Relaxed structures from a DFT study of these cases:
- bis(cyclopentadienyl)ruthenium adsorbed on a full inhibitor layer of bis(dimethylamino)dimethylsilane (bound by SiMe2(NMe2)2 → SiC4H12N* + C2H6N*; 1.1 per nm²) on bare TiN(100)
- the reaction RuCp2 → C10H9Ru* + H* (by C-H scission, with the H going to the surface's N; RuCp2 = bis(cyclopentadienyl)ruthenium) at a full inhibitor layer of bis(dimethylamino)dimethylsilane (bound by SiMe2(NMe2)2 → SiC4H12N* + C2H6N*; 1.1 per nm²) on bare TiN(100)
- the reaction RuCp2 → C10H9Ru* + H* (by C-H scission, on the surface's metal atoms; RuCp2 = bis(cyclopentadienyl)ruthenium) at a full inhibitor layer of bis(dimethylamino)dimethylsilane (bound by SiMe2(NMe2)2 → SiC4H12N* + C2H6N*; 1.1 per nm²) on bare TiN(100)
- the reaction [C2H6N]* + RuCp2 → C5H5* + [C2H6N]Ru(C5H5) (RuCp2 = bis(cyclopentadienyl)ruthenium) at a full inhibitor layer of bis(dimethylamino)dimethylsilane (bound by SiMe2(NMe2)2 → SiC4H12N* + C2H6N*; 1.1 per nm²) on bare TiN(100)
- bis(cyclopentadienyl)ruthenium adsorbed on a full inhibitor layer of bis(dimethylamino)dimethylsilane (bound by SiMe2(NMe2)2 → SiC4H12N* + C2H6N*; 1.1 per nm²), less one molecule per cell, on bare TiN(100)
- the reaction RuCp2 → C10H9Ru* + H* (by C-H scission, with the H going to the surface's N; RuCp2 = bis(cyclopentadienyl)ruthenium) at a full inhibitor layer of bis(dimethylamino)dimethylsilane (bound by SiMe2(NMe2)2 → SiC4H12N* + C2H6N*; 1.1 per nm²), less one molecule per cell, on bare TiN(100)
- the reaction RuCp2 → C10H9Ru* + H* (by C-H scission, on the surface's metal atoms; RuCp2 = bis(cyclopentadienyl)ruthenium) at a full inhibitor layer of bis(dimethylamino)dimethylsilane (bound by SiMe2(NMe2)2 → SiC4H12N* + C2H6N*; 1.1 per nm²), less one molecule per cell, on bare TiN(100)
- the reaction [C2H6N]* + RuCp2 → C5H5* + [C2H6N]Ru(C5H5) (RuCp2 = bis(cyclopentadienyl)ruthenium) at a full inhibitor layer of bis(dimethylamino)dimethylsilane (bound by SiMe2(NMe2)2 → SiC4H12N* + C2H6N*; 1.1 per nm²), less one molecule per cell, on bare TiN(100)

They can include metastable forms and reference structures, such as a clean host or a free molecule. Learned potentials proposed many of the starting structures, and made any amorphous part.

A slab (C22H46N84RuSi2Ti80), relaxed in r2SCAN+rVV10 with the first 80 atoms held:
235
Lattice="13.3585 0 0 0 13.3585 0 0 0 27.5" pbc="T T F"
N 0 0 6
N 6.679 0 6
Ti 4.676 0.668 6
Ti 11.355 0.668 6
N 2.672 1.336 6
N 9.351 1.336 6
Ti 0.668 2.004 6
Ti 7.347 2.004 6
N 5.343 2.672 6
N 12.023 2.672 6
Ti 3.34 3.34 6
Ti 10.019 3.34 6
N 1.336 4.008 6
N 8.015 4.008 6
Ti 6.011 4.676 6
Ti 12.691 4.676 6
N 4.008 5.343 6
N 10.687 5.343 6
Ti 2.004 6.011 6
Ti 8.683 6.011 6
N 0 6.679 6
N 6.679 6.679 6
Ti 4.676 7.347 6
Ti 11.355 7.347 6
N 2.672 8.015 6
N 9.351 8.015 6
Ti 0.668 8.683 6
Ti 7.347 8.683 6
N 5.343 9.351 6
N 12.023 9.351 6
Ti 3.34 10.019 6
Ti 10.019 10.019 6
N 1.336 10.687 6
N 8.015 10.687 6
Ti 6.011 11.355 6
Ti 12.691 11.355 6
N 4.008 12.023 6
N 10.687 12.023 6
Ti 2.004 12.691 6
Ti 8.683 12.691 6
Ti 0 0 8.112
Ti 6.679 0 8.112
N 4.676 0.668 8.112
N 11.355 0.668 8.112
Ti 2.672 1.336 8.112
Ti 9.351 1.336 8.112
N 0.668 2.004 8.112
N 7.347 2.004 8.112
Ti 5.343 2.672 8.112
Ti 12.023 2.672 8.112
N 3.34 3.34 8.112
N 10.019 3.34 8.112
Ti 1.336 4.008 8.112
Ti 8.015 4.008 8.112
N 6.011 4.676 8.112
N 12.691 4.676 8.112
Ti 4.008 5.343 8.112
Ti 10.687 5.343 8.112
N 2.004 6.011 8.112
N 8.683 6.011 8.112
Ti 0 6.679 8.112
Ti 6.679 6.679 8.112
N 4.676 7.347 8.112
N 11.355 7.347 8.112
Ti 2.672 8.015 8.112
Ti 9.351 8.015 8.112
N 0.668 8.683 8.112
N 7.347 8.683 8.112
Ti 5.343 9.351 8.112
Ti 12.023 9.351 8.112
N 3.34 10.019 8.112
N 10.019 10.019 8.112
Ti 1.336 10.687 8.112
Ti 8.015 10.687 8.112
N 6.011 11.355 8.112
N 12.691 11.355 8.112
Ti 4.008 12.023 8.112
Ti 10.687 12.023 8.112
N 2.004 12.691 8.112
N 8.683 12.691 8.112
Ti 4.694 0.663 10.231
Ti 11.391 0.659 10.208
N 2.677 1.332 10.24
N 9.36 1.337 10.236
Ti 0.66 1.975 10.217
Ti 7.327 1.991 10.23
N 5.341 2.668 10.229
N 12.024 2.673 10.237
Ti 3.347 3.325 10.225
Ti 10.024 3.355 10.227
N 1.331 4.002 10.242
N 8.013 4.008 10.23
Ti 6.005 4.667 10.221
Ti 12.671 4.694 10.239
N 4.006 5.35 10.234
N 10.686 5.344 10.237
Ti 1.999 6.017 10.224
Ti 8.711 6.018 10.228
N -0.001 6.68 10.236
N 6.679 6.678 10.236
Ti 11.354 7.332 10.222
Ti 4.678 7.374 10.199
N 2.67 8.019 10.231
N 9.343 8.019 10.234
Ti 0.657 8.675 10.223
Ti 7.316 8.697 10.224
N 12.025 9.358 10.237
Ti 3.377 10.012 10.221
Ti 10.025 10.008 10.219
N 1.344 10.684 10.235
N 8.018 10.687 10.233
Ti 6.009 11.35 10.226
Ti 12.701 11.385 10.207
N 4.003 12.025 10.241
N 10.683 12.025 10.237
Ti 1.981 12.704 10.214
Ti 8.664 12.699 10.223
N 6.679 13.352 10.235
N 0.003 0.001 10.254
N 5.344 9.354 10.255
Ti 2.582 1.363 12.228
Ti 9.365 1.365 12.219
Ti 12.05 2.656 12.227
Ti 5.364 2.77 12.238
Ti 1.344 4.014 12.225
Ti 8.011 4.008 12.213
Ti 3.979 5.351 12.218
Ti 0.098 6.657 12.241
Ti 6.666 6.657 12.22
Ti 2.681 8.037 12.225
Ti 9.266 8.058 12.221
Ti 12.048 9.438 12.215
Ti 1.329 10.687 12.214
Ti 8.017 10.683 12.221
Ti 3.981 11.934 12.224
Ti 10.667 12.035 12.223
Ti 10.637 5.231 12.313
N 4.668 7.325 12.32
N 6.011 11.359 12.345
N 2.02 12.682 12.343
Ti 6.807 13.33 12.3
N 11.35 0.67 12.351
N 0.668 2.012 12.374
N 7.347 2.01 12.367
N 3.334 3.337 12.39
N 10.018 3.319 12.402
N 6.006 4.689 12.396
N 12.697 4.679 12.381
N 2.013 6.018 12.399
N 8.674 6.021 12.362
N 0.664 8.692 12.381
N 7.346 8.68 12.391
N 3.331 10.023 12.359
N 10.022 10.021 12.38
N 12.684 11.345 12.359
N 8.71 12.69 12.389
Ti 5.355 9.333 12.518
Ti 0.001 13.33 12.524
N 4.664 0.666 12.662
N 11.354 7.373 12.671
Si 4.977 0.664 14.366
Si 11.301 7.122 14.379
N 5.18 9.163 14.523
N 0.026 13.283 14.519
N 6.635 0.032 14.631
H 5.519 3.178 14.576
H 3.083 9.086 14.623
N 10.651 5.471 14.653
H 0.419 6.595 14.748
H 7.58 1.918 14.816
H 12.729 1.881 14.828
H 8.624 6.068 14.831
H 0.99 11.436 14.76
H 12.532 4.527 14.889
H 9.154 8.374 14.857
H 6.037 11.359 14.853
H 8.637 0.514 15.045
H 7.223 9.21 14.977
H 7.774 11.672 15.037
H 3.771 11.894 14.951
C 4.96 2.388 15.1
H 8.929 4.343 15.073
H 3.896 7.552 15.052
C 3.967 8.66 15.114
C 7.635 0.918 15.24
H 3.938 2.746 15.221
H 11.12 3.491 15.161
C 12.99 7.228 15.18
H 13.356 8.258 15.152
H 10.576 9.344 15.205
C 0.232 12.064 15.25
C 6.768 12.063 15.246
H 2.744 13.313 15.176
C 12.666 0.893 15.299
C 11.53 4.496 15.31
C 9.32 5.352 15.26
H 6.459 7.644 15.297
C 10.172 8.329 15.26
C 6.301 8.746 15.325
H 12.674 11.447 15.339
C 3.767 12.939 15.292
H 11.589 0.653 15.415
H 3.192 4.978 15.388
H 1.675 2.747 15.655
H 5.41 2.338 16.095
C 2.418 4.817 16.125
H 12.916 6.916 16.226
H 3.893 8.917 16.184
H 7.506 0.976 16.33
H 13.085 0.991 16.315
C 1.621 3.638 16.266
H 9.366 5.495 16.348
H 10.076 8.052 16.316
H 6.661 12.124 16.339
H 0.595 12.256 16.273
H 11.593 4.681 16.39
H 6.165 9.009 16.388
H 4.009 12.91 16.36
C 2.009 5.753 17.123
H 2.416 6.743 17.264
C 0.719 3.846 17.355
H 13.341 3.141 17.708
H 5.658 3.784 17.855
C 0.955 5.155 17.882
H 4.263 1.464 17.977
Ru 2.753 3.964 18.11
C 4.852 3.556 18.535
C 4.115 2.333 18.599
H 0.43 5.61 18.708
C 4.332 4.436 19.533
C 3.143 2.457 19.638
H 4.678 5.438 19.735
H 2.432 1.701 19.933
C 3.275 3.758 20.214
H 2.681 4.158 21.021

A slab (C22H46N84RuSi2Ti80), relaxed in r2SCAN+rVV10 with the first 80 atoms held:
235
Lattice="13.3585 0 0 0 13.3585 0 0 0 27.5" pbc="T T F"
N 0 0 6
N 6.679 0 6
Ti 4.676 0.668 6
Ti 11.355 0.668 6
N 2.672 1.336 6
N 9.351 1.336 6
Ti 0.668 2.004 6
Ti 7.347 2.004 6
N 5.343 2.672 6
N 12.023 2.672 6
Ti 3.34 3.34 6
Ti 10.019 3.34 6
N 1.336 4.008 6
N 8.015 4.008 6
Ti 6.011 4.676 6
Ti 12.691 4.676 6
N 4.008 5.343 6
N 10.687 5.343 6
Ti 2.004 6.011 6
Ti 8.683 6.011 6
N 0 6.679 6
N 6.679 6.679 6
Ti 4.676 7.347 6
Ti 11.355 7.347 6
N 2.672 8.015 6
N 9.351 8.015 6
Ti 0.668 8.683 6
Ti 7.347 8.683 6
N 5.343 9.351 6
N 12.023 9.351 6
Ti 3.34 10.019 6
Ti 10.019 10.019 6
N 1.336 10.687 6
N 8.015 10.687 6
Ti 6.011 11.355 6
Ti 12.691 11.355 6
N 4.008 12.023 6
N 10.687 12.023 6
Ti 2.004 12.691 6
Ti 8.683 12.691 6
Ti 0 0 8.112
Ti 6.679 0 8.112
N 4.676 0.668 8.112
N 11.355 0.668 8.112
Ti 2.672 1.336 8.112
Ti 9.351 1.336 8.112
N 0.668 2.004 8.112
N 7.347 2.004 8.112
Ti 5.343 2.672 8.112
Ti 12.023 2.672 8.112
N 3.34 3.34 8.112
N 10.019 3.34 8.112
Ti 1.336 4.008 8.112
Ti 8.015 4.008 8.112
N 6.011 4.676 8.112
N 12.691 4.676 8.112
Ti 4.008 5.343 8.112
Ti 10.687 5.343 8.112
N 2.004 6.011 8.112
N 8.683 6.011 8.112
Ti 0 6.679 8.112
Ti 6.679 6.679 8.112
N 4.676 7.347 8.112
N 11.355 7.347 8.112
Ti 2.672 8.015 8.112
Ti 9.351 8.015 8.112
N 0.668 8.683 8.112
N 7.347 8.683 8.112
Ti 5.343 9.351 8.112
Ti 12.023 9.351 8.112
N 3.34 10.019 8.112
N 10.019 10.019 8.112
Ti 1.336 10.687 8.112
Ti 8.015 10.687 8.112
N 6.011 11.355 8.112
N 12.691 11.355 8.112
Ti 4.008 12.023 8.112
Ti 10.687 12.023 8.112
N 2.004 12.691 8.112
N 8.683 12.691 8.112
Ti 4.693 0.663 10.237
Ti 11.392 0.657 10.211
N 2.677 1.333 10.242
N 9.361 1.337 10.235
Ti 0.661 1.975 10.218
Ti 7.33 1.993 10.229
N 5.342 2.669 10.232
N 12.024 2.672 10.236
Ti 3.345 3.326 10.223
Ti 10.021 3.355 10.227
N 1.332 4.002 10.24
N 8.013 4.008 10.23
Ti 6.006 4.67 10.223
Ti 12.672 4.693 10.237
N 10.686 5.344 10.236
N 4.007 5.351 10.237
Ti 2.002 6.016 10.226
Ti 8.711 6.017 10.231
N 0.001 6.679 10.232
N 6.68 6.68 10.237
Ti 11.355 7.33 10.224
Ti 4.678 7.375 10.2
N 2.671 8.019 10.231
N 9.342 8.019 10.237
Ti 0.659 8.676 10.224
Ti 7.313 8.699 10.225
N 12.024 9.357 10.236
Ti 3.377 10.014 10.225
Ti 10.024 10.008 10.22
N 1.344 10.684 10.233
N 8.017 10.687 10.234
Ti 6.007 11.349 10.23
Ti 12.702 11.386 10.202
N 4.002 12.027 10.242
N 10.682 12.025 10.234
Ti 1.977 12.706 10.225
Ti 8.663 12.698 10.223
N 6.678 13.353 10.236
N 0.002 0.001 10.259
N 5.343 9.355 10.257
Ti 2.577 1.366 12.233
Ti 9.366 1.364 12.217
Ti 12.049 2.656 12.223
Ti 5.363 2.772 12.237
Ti 1.346 4.013 12.22
Ti 8.012 4.01 12.214
Ti 3.981 5.352 12.223
Ti 0.1 6.658 12.236
Ti 6.666 6.658 12.222
Ti 2.684 8.038 12.225
Ti 9.266 8.056 12.223
Ti 12.045 9.436 12.212
Ti 1.326 10.687 12.214
Ti 8.016 10.685 12.222
Ti 3.982 11.934 12.23
Ti 10.663 12.034 12.219
N 11.351 0.667 12.35
Ti 10.639 5.231 12.311
N 4.669 7.327 12.32
N 12.679 11.338 12.332
N 6.011 11.362 12.345
Ti 6.809 13.339 12.3
N 0.665 2.011 12.382
N 7.349 2.013 12.363
N 3.334 3.338 12.38
N 10.019 3.319 12.401
N 6.007 4.689 12.397
N 12.699 4.679 12.371
N 2.014 6.017 12.401
N 8.677 6.021 12.37
N 0.665 8.693 12.378
N 7.347 8.68 12.388
N 3.332 10.022 12.36
N 10.021 10.02 12.381
N 2.011 12.688 12.358
N 8.71 12.692 12.387
Ti 5.357 9.332 12.524
Ti 13.349 13.321 12.532
N 4.669 0.674 12.66
N 11.36 7.374 12.677
Si 4.966 0.626 14.37
Si 11.345 7.107 14.383
N 5.203 9.173 14.526
N 13.282 13.11 14.535
N 6.649 0.059 14.63
N 10.715 5.448 14.648
H 3.106 9.103 14.633
H 1.223 11.458 14.647
H 5.446 3.113 14.685
H 0.492 6.626 14.678
H 7.505 1.986 14.829
H 12.607 4.522 14.785
H 6.138 11.365 14.849
H 11.933 1.309 14.928
H 8.69 6.021 14.887
H 9.212 8.343 14.938
H 3.926 11.743 14.861
H 8.631 0.632 15.03
H 7.252 9.213 14.956
H 7.863 11.749 15.025
C 4.833 2.326 15.149
H 3.801 2.68 15.141
H 11.226 3.466 15.115
H 9.018 4.298 15.105
H 3.917 7.582 15.109
C 3.989 8.69 15.136
H 12.893 11.093 15.081
C 0.327 11.868 15.135
H 2.781 13.082 15.071
C 7.612 0.985 15.239
H 0.55 2.562 15.246
C 13.053 7.204 15.165
H 0.034 8.243 15.193
H 10.64 9.322 15.236
C 6.843 12.095 15.242
C 3.82 12.778 15.219
C 12.217 0.328 15.316
C 11.629 4.476 15.258
C 9.404 5.308 15.292
C 10.243 8.306 15.306
C 6.328 8.776 15.334
H 11.296 13.063 15.301
H 6.472 7.674 15.351
C 1.205 2.732 16.088
H 5.16 2.275 16.193
H 1.445 4.963 16.163
H 12.998 6.83 16.193
H 3.917 8.981 16.198
H 0.584 11.981 16.203
H 7.491 1.023 16.33
H 11.747 4.642 16.334
H 6.738 12.146 16.334
H 4.023 12.747 16.295
H 12.502 0.454 16.373
H 9.476 5.443 16.38
H 10.189 8.031 16.365
H 6.207 9.087 16.386
C 1.682 3.991 16.57
H 1.605 0.648 16.777
C 1.779 1.705 16.897
H 11.06 2.715 17.644
C 2.556 3.74 17.673
C 2.617 2.326 17.874
Ru 0.572 2.987 18.169
H 3.085 4.486 18.245
C 11.768 2.867 18.444
H 3.195 1.818 18.631
H 11.926 5.101 18.589
C 12.232 4.127 18.938
H 12.253 0.775 19.077
C 12.4 1.837 19.205
C 13.151 3.873 20.002
C 13.254 2.458 20.167
H 0.311 4.62 20.583
H 0.51 1.947 20.892

A slab (C22H46N84RuSi2Ti80), relaxed in r2SCAN+rVV10 with the first 80 atoms held:
235
Lattice="13.3585 0 0 0 13.3585 0 0 0 27.5" pbc="T T F"
N 0 0 6
N 6.679 0 6
Ti 4.676 0.668 6
Ti 11.355 0.668 6
N 2.672 1.336 6
N 9.351 1.336 6
Ti 0.668 2.004 6
Ti 7.347 2.004 6
N 5.343 2.672 6
N 12.023 2.672 6
Ti 3.34 3.34 6
Ti 10.019 3.34 6
N 1.336 4.008 6
N 8.015 4.008 6
Ti 6.011 4.676 6
Ti 12.691 4.676 6
N 4.008 5.343 6
N 10.687 5.343 6
Ti 2.004 6.011 6
Ti 8.683 6.011 6
N 0 6.679 6
N 6.679 6.679 6
Ti 4.676 7.347 6
Ti 11.355 7.347 6
N 2.672 8.015 6
N 9.351 8.015 6
Ti 0.668 8.683 6
Ti 7.347 8.683 6
N 5.343 9.351 6
N 12.023 9.351 6
Ti 3.34 10.019 6
Ti 10.019 10.019 6
N 1.336 10.687 6
N 8.015 10.687 6
Ti 6.011 11.355 6
Ti 12.691 11.355 6
N 4.008 12.023 6
N 10.687 12.023 6
Ti 2.004 12.691 6
Ti 8.683 12.691 6
Ti 0 0 8.112
Ti 6.679 0 8.112
N 4.676 0.668 8.112
N 11.355 0.668 8.112
Ti 2.672 1.336 8.112
Ti 9.351 1.336 8.112
N 0.668 2.004 8.112
N 7.347 2.004 8.112
Ti 5.343 2.672 8.112
Ti 12.023 2.672 8.112
N 3.34 3.34 8.112
N 10.019 3.34 8.112
Ti 1.336 4.008 8.112
Ti 8.015 4.008 8.112
N 6.011 4.676 8.112
N 12.691 4.676 8.112
Ti 4.008 5.343 8.112
Ti 10.687 5.343 8.112
N 2.004 6.011 8.112
N 8.683 6.011 8.112
Ti 0 6.679 8.112
Ti 6.679 6.679 8.112
N 4.676 7.347 8.112
N 11.355 7.347 8.112
Ti 2.672 8.015 8.112
Ti 9.351 8.015 8.112
N 0.668 8.683 8.112
N 7.347 8.683 8.112
Ti 5.343 9.351 8.112
Ti 12.023 9.351 8.112
N 3.34 10.019 8.112
N 10.019 10.019 8.112
Ti 1.336 10.687 8.112
Ti 8.015 10.687 8.112
N 6.011 11.355 8.112
N 12.691 11.355 8.112
Ti 4.008 12.023 8.112
Ti 10.687 12.023 8.112
N 2.004 12.691 8.112
N 8.683 12.691 8.112
Ti 11.393 0.657 10.204
N 2.681 1.336 10.239
N 9.363 1.341 10.233
Ti 0.665 1.972 10.217
Ti 7.325 1.998 10.224
N 5.345 2.68 10.226
N 12.028 2.671 10.233
Ti 3.362 3.35 10.227
Ti 10.03 3.358 10.227
N 1.336 4.002 10.241
N 8.008 4.012 10.234
Ti 5.984 4.707 10.23
Ti 12.676 4.69 10.226
N 10.679 5.345 10.238
Ti 2.037 6.009 10.207
Ti 8.681 6.031 10.237
N 0.007 6.676 10.233
N 6.682 6.679 10.234
Ti 4.694 7.337 10.231
Ti 11.34 7.331 10.241
N 2.675 8.016 10.241
N 9.332 8.02 10.235
Ti 0.653 8.679 10.22
Ti 7.295 8.669 10.236
N 12.02 9.356 10.237
Ti 3.387 10.001 10.226
Ti 10.02 10.001 10.226
N 1.348 10.679 10.236
N 8.015 10.679 10.235
Ti 6.012 11.35 10.222
Ti 12.703 11.382 10.21
N 4.004 12.022 10.24
N 10.682 12.023 10.236
Ti 1.978 12.697 10.211
Ti 8.666 12.703 10.219
N 6.68 13.355 10.231
Ti 4.694 0.665 10.254
N 4.006 5.347 10.251
N 5.341 9.348 10.262
N 0.004 13.357 10.252
Ti 2.581 1.354 12.222
Ti 9.369 1.365 12.214
Ti 12.051 2.653 12.222
Ti 5.371 2.77 12.243
Ti 1.34 4.018 12.227
Ti 8.025 4.01 12.214
Ti 0.075 6.666 12.217
Ti 2.677 8.024 12.237
Ti 9.255 8.054 12.238
Ti 12.05 9.431 12.218
Ti 1.331 10.681 12.216
Ti 8.014 10.688 12.216
Ti 3.986 11.942 12.218
Ti 10.668 12.033 12.222
N 11.352 0.668 12.346
N 7.356 2.013 12.347
Ti 10.666 5.222 12.313
N 1.975 6.023 12.307
N 8.693 6.012 12.328
N 4.662 7.337 12.332
N 6.017 11.368 12.321
N 2.023 12.678 12.339
Ti 6.811 13.337 12.294
N 0.671 2.008 12.366
N 3.33 3.324 12.354
N 10.023 3.317 12.399
N 6.008 4.677 12.367
N 12.702 4.677 12.364
Ti 6.645 6.644 12.422
N 0.662 8.684 12.38
N 7.333 8.701 12.388
N 3.334 10.018 12.371
N 10.02 10.023 12.379
N 12.687 11.342 12.363
N 8.713 12.689 12.386
Ti 3.96 5.333 12.47
Ti 13.357 13.326 12.537
N 4.673 0.662 12.622
Ti 5.333 9.357 12.621
N 11.349 7.364 12.658
H 6.801 6.566 14.182
Si 5.021 0.831 14.32
H 5.701 3.388 14.394
Si 11.106 7.172 14.371
N 0.036 13.305 14.51
N 6.643 0.119 14.602
N 10.72 5.445 14.643
C 3.376 5.455 14.59
H 8.675 7.9 14.584
N 5.173 9.477 14.589
H 0.933 11.423 14.748
H 7.7 1.949 14.766
H 12.909 1.953 14.777
H 8.603 5.672 14.806
H 3.925 7.589 14.821
H 5.965 11.485 14.803
C 5.167 2.585 14.921
H 12.742 4.839 14.893
H 7.233 9.202 14.894
H 3.154 10.015 14.873
H 8.666 0.481 15.018
H 0.187 7.192 15
C 9.649 8.134 15.038
H 9.814 9.212 14.999
H 9.234 4.035 15.091
H 7.688 11.723 15.096
H 3.45 12.373 15.063
H 2.755 0.61 15.229
C 7.693 0.953 15.202
H 4.192 3.001 15.162
H 2.208 3.63 15.226
H 11.527 3.578 15.159
C 3.296 6.776 15.156
H 12.778 8.749 15.244
C 6.692 12.162 15.244
C 3.686 0.04 15.35
C 12.81 0.995 15.299
C 11.755 4.639 15.305
C 9.421 5.105 15.25
C 12.619 7.669 15.332
C 0.265 12.113 15.28
C 2.428 4.686 15.36
C 6.294 9.094 15.431
C 4.067 9.843 15.448
H 11.734 0.837 15.507
H 12.694 11.553 15.497
H 6.212 8.046 15.739
H 5.711 2.491 15.863
H 4.296 10.751 16.027
H 9.523 7.846 16.088
C 2.334 6.823 16.219
H 3.861 9.064 16.195
H 0.744 12.337 16.246
H 7.564 1.036 16.29
H 13.314 1.106 16.273
H 9.432 5.279 16.335
H 6.342 9.721 16.335
H 6.525 12.241 16.327
H 3.942 0.04 16.414
H 11.772 4.832 16.386
C 1.792 5.508 16.352
H 12.504 7.433 16.394
H 6.641 4.453 16.542
Ru 3.902 5.469 16.787
H 2.056 7.684 16.811
H 1.04 5.195 17.062
C 5.919 4.772 17.278
H 6.346 6.961 17.432
C 5.759 6.112 17.743
H 4.821 2.892 17.846
C 4.958 3.957 17.956
C 4.704 6.126 18.705
C 4.21 4.794 18.838
H 4.345 6.993 19.239
H 3.413 4.474 19.492
